Relaxed structures: Fm-3m NdSb(100) on P42/mnm SnO2(100)

3 cells of NdSb(100) on 4 of SnO2(100), with [001] along [001]; the film is strained by +0.4% and −0.8% in the plane and +0.3% along its normal. The learned potential PET-MAD placed the film on the substrate, for up to three pairs of terminations. DFT then relaxed up to 6 Å on each side of the interface, with the rest of the substrate held and the rest of the film rigid, and the same atoms of each slab alone.

The interface (12 Nd, 64 O, 12 Sb and 32 Sn atoms), relaxed in r2SCAN+rVV10:
120
Lattice="-6.4097 0 0 -3.2048 -9.5039 0 0 0 44.8" pbc="T T F"
O -6.411 -7.779 6.835
O -3.206 -7.779 6.835
O -6.411 -3.027 6.835
O -3.206 -3.027 6.835
Sn -8.013 -7.183 7.87
Sn -4.808 -7.183 7.87
Sn -4.808 -2.431 7.87
Sn -1.603 -2.431 7.87
O -6.41 -6.079 8.729
O -3.205 -6.079 8.729
O -6.41 -1.327 8.729
O -3.205 -1.327 8.729
O -8.013 -8.531 9.387
O -4.809 -8.531 9.387
O -4.809 -3.779 9.387
O -1.604 -3.779 9.387
Sn -6.411 -9.499 10.271
Sn -3.206 -9.499 10.271
Sn -6.411 -4.747 10.271
Sn -3.206 -4.747 10.271
O -8.013 -5.681 11.179
O -4.809 -5.681 11.179
O -4.809 -0.93 11.179
O -1.604 -0.93 11.179
O -6.41 -8.053 11.73
O -3.205 -8.053 11.73
O -6.41 -3.301 11.73
O -3.205 -3.301 11.73
Sn -8.012 -7.128 12.643
Sn -4.807 -7.128 12.643
Sn -4.807 -2.376 12.643
Sn -1.602 -2.376 12.643
O -6.41 -6.204 13.567
O -3.205 -6.204 13.567
O -6.41 -1.452 13.567
O -3.205 -1.452 13.567
O -8.012 -8.58 14.096
O -4.807 -8.58 14.096
O -4.807 -3.828 14.096
O -1.602 -3.828 14.096
Sn -6.41 -4.752 15.019
Sn -3.205 -4.752 15.019
Sn -3.205 0 15.019
Sn 0 0 15.019
O -8.012 -5.676 15.943
O -4.807 -5.676 15.943
O -4.807 -0.923 15.943
O -1.602 -0.923 15.943
O -6.41 -8.052 16.472
O -3.205 -8.052 16.472
O -6.41 -3.3 16.472
O -3.205 -3.3 16.472
Sn -8.012 -7.128 17.395
Sn -4.807 -7.128 17.395
Sn -4.807 -2.376 17.395
Sn -1.602 -2.376 17.395
O -6.41 -6.204 18.319
O -3.205 -6.204 18.319
O -6.41 -1.452 18.319
O -3.205 -1.452 18.319
O -8.012 -8.58 18.848
O -4.807 -8.58 18.848
O -4.807 -3.828 18.848
O -1.602 -3.828 18.848
Sn -6.41 -4.752 19.771
Sn -3.205 -4.752 19.771
Sn -3.205 0 19.771
Sn 0 0 19.771
O -4.807 -5.686 20.724
O -4.808 -0.911 20.691
O -1.602 -0.896 20.681
O -8.012 -5.666 20.753
O -6.423 -3.283 21.193
O -3.192 -3.282 21.192
O -6.425 -8.083 21.29
O -3.19 -8.082 21.289
Sn -4.808 -2.363 22.102
Sn -1.603 -2.356 22.081
Sn -4.807 -7.157 22.182
Sn -8.012 -7.139 22.207
O -6.431 -1.428 23.02
O -3.183 -1.426 23.014
O -6.398 -6.223 23.163
O -3.216 -6.225 23.164
O -4.807 -3.873 23.428
O -4.807 -8.555 23.709
O -1.605 -3.661 23.683
O -8.012 -8.517 23.813
Sn -6.42 -4.689 24.492
Sn -3.198 -4.693 24.495
Sn -6.379 -0.14 24.575
Sn -3.235 -0.14 24.566
O -4.803 -1.293 25.299
O -8.012 -5.532 25.501
O -1.607 -0.602 25.711
O -4.811 -4.642 25.807
Nd -4.804 -2.772 27.541
Sb -8.014 -9.1 27.812
Nd -8.007 -5.998 27.827
Sb -1.591 -2.873 27.823
Nd -4.812 -9.205 27.951
Sb -4.794 -6.105 27.957
Nd -1.601 -2.771 31.012
Sb -4.805 -2.744 30.961
Nd -8.012 -9.094 31.05
Sb -4.807 -9.1 31.094
Sb -8.011 -5.925 31.08
Nd -4.807 -5.896 31.081
Sb -8.014 -9.08 34.218
Nd -4.806 -9.082 34.237
Nd -8.011 -5.914 34.237
Sb -4.809 -5.912 34.218
Nd -4.806 -2.746 34.237
Sb -1.604 -2.744 34.218
Nd -8.01 -9.075 37.394
Nd -4.805 -5.907 37.394
Nd -1.601 -2.739 37.394
Sb -4.806 -9.073 37.557
Sb -8.011 -5.906 37.557
Sb -4.806 -2.738 37.557

The strained slab of Fm-3m NdSb(100) alone (12 Nd and 12 Sb atoms), relaxed in r2SCAN+rVV10:
24
Lattice="-6.4097 0 0 -3.2048 -9.5039 0 0 0 23.04" pbc="T T F"
Sb -8.027 -9.144 6.708
Sb -4.822 -5.976 6.708
Sb -1.617 -2.808 6.708
Nd -4.822 -9.144 6.89
Nd -8.027 -5.976 6.89
Nd -4.822 -2.808 6.89
Nd -8.027 -9.149 9.948
Nd -4.822 -5.981 9.948
Nd -1.618 -2.813 9.948
Sb -4.822 -9.149 9.994
Sb -8.027 -5.981 9.994
Sb -4.822 -2.813 9.994
Sb -8.029 -9.155 13.148
Sb -4.824 -5.987 13.148
Sb -1.619 -2.818 13.148
Nd -4.822 -9.157 13.167
Nd -8.026 -5.989 13.167
Nd -4.822 -2.821 13.167
Nd -8.025 -9.149 16.324
Nd -4.821 -5.981 16.324
Nd -1.616 -2.813 16.324
Sb -4.821 -9.148 16.487
Sb -8.026 -5.981 16.487
Sb -4.821 -2.812 16.487
